Relaxed crystal structures

Sr3PBr3 (I4132), relaxed in r2SCAN+rVV10:
{"group": "I4_132", "cell": {"a": 12.379}, "sites": [["P", "8a", 0.125, 0.125, 0.125], ["Sr", "24g", 0.125, 0.1173, 0.3673], ["Br", "24h", 0.125, 0.376, 0.874]]}

Sr3SbBr3 (I4132), relaxed in r2SCAN+rVV10:
{"group": "I4_132", "cell": {"a": 12.803}, "sites": [["Sb", "8a", 0.125, 0.125, 0.125], ["Sr", "24g", 0.125, 0.1254, 0.3754], ["Br", "24h", 0.125, 0.3734, 0.8766]]}

Sr3Se2Br2 (R-3m), relaxed in r2SCAN+rVV10:
{"group": "R-3m", "cell": {"a": 4.449, "c": 40.295}, "sites": [["Sr", "3a", 0, 0, 0], ["Sr", "6c", 0, 0, 0.4224], ["Se", "6c", 0, 0, 0.2889], ["Br", "6c", 0, 0, 0.1289]]}

Sr3Te2Br2 (R-3m), relaxed in r2SCAN+rVV10:
{"group": "R-3m", "cell": {"a": 4.662, "c": 41.132}, "sites": [["Sr", "3a", 0, 0, 0], ["Sr", "6c", 0, 0, 0.4282], ["Te", "6c", 0, 0, 0.2861], ["Br", "6c", 0, 0, 0.1307]]}

Sr3Po2Br2 (R-3m), relaxed in r2SCAN+rVV10:
{"group": "R-3m", "cell": {"a": 4.729, "c": 41.461}, "sites": [["Sr", "3a", 0, 0, 0], ["Sr", "6c", 0, 0, 0.4301], ["Po", "6c", 0, 0, 0.2852], ["Br", "6c", 0, 0, 0.1314]]}

Sr3Te2Br2 (R-3m), relaxed in r2SCAN+rVV10:
{"group": "R-3m", "cell": {"a": 4.751, "c": 38.504}, "sites": [["Sr", "3a", 0, 0, 0], ["Sr", "6c", 0, 0, 0.2336], ["Te", "6c", 0, 0, 0.3829], ["Br", "6c", 0, 0, 0.1349]]}

Sr2TeBr2 (P-3m1), relaxed in r2SCAN+rVV10:
{"group": "P-3m1", "cell": {"a": 4.842, "c": 8.604}, "sites": [["Te", "1a", 0, 0, 0], ["Sr", "2d", "1/3", "2/3", 0.2209], ["Br", "2d", "1/3", "2/3", 0.632]]}

Sr3Te2Br2 (I213), relaxed in r2SCAN+rVV10:
{"group": "I2_13", "cell": {"a": 9.869}, "sites": [["Sr", "12b", 0.3419, 0, 0.25], ["Te", "8a", 0.0586, 0.0586, 0.0586], ["Br", "8a", 0.3106, 0.3106, 0.3106]]}

Sr3Te2Br2 (R-3m), relaxed in r2SCAN+rVV10:
{"group": "R-3m", "cell": {"a": 4.752, "c": 76.945}, "sites": [["Te", "3a", 0, 0, 0], ["Te", "3b", 0, 0, 0.5], ["Te", "6c", 0, 0, 0.117], ["Sr", "6c", 0, 0, 0.3083], ["Sr", "6c", 0, 0, 0.4253], ["Sr", "6c", 0, 0, 0.1915], ["Br", "6c", 0, 0, 0.376], ["Br", "6c", 0, 0, 0.259]]}

Sr3Po2Br2 (R-3m), relaxed in r2SCAN+rVV10:
{"group": "R-3m", "cell": {"a": 4.883, "c": 37.528}, "sites": [["Sr", "3a", 0, 0, 0], ["Sr", "6c", 0, 0, 0.2291], ["Po", "6c", 0, 0, 0.385], ["Br", "6c", 0, 0, 0.137]]}
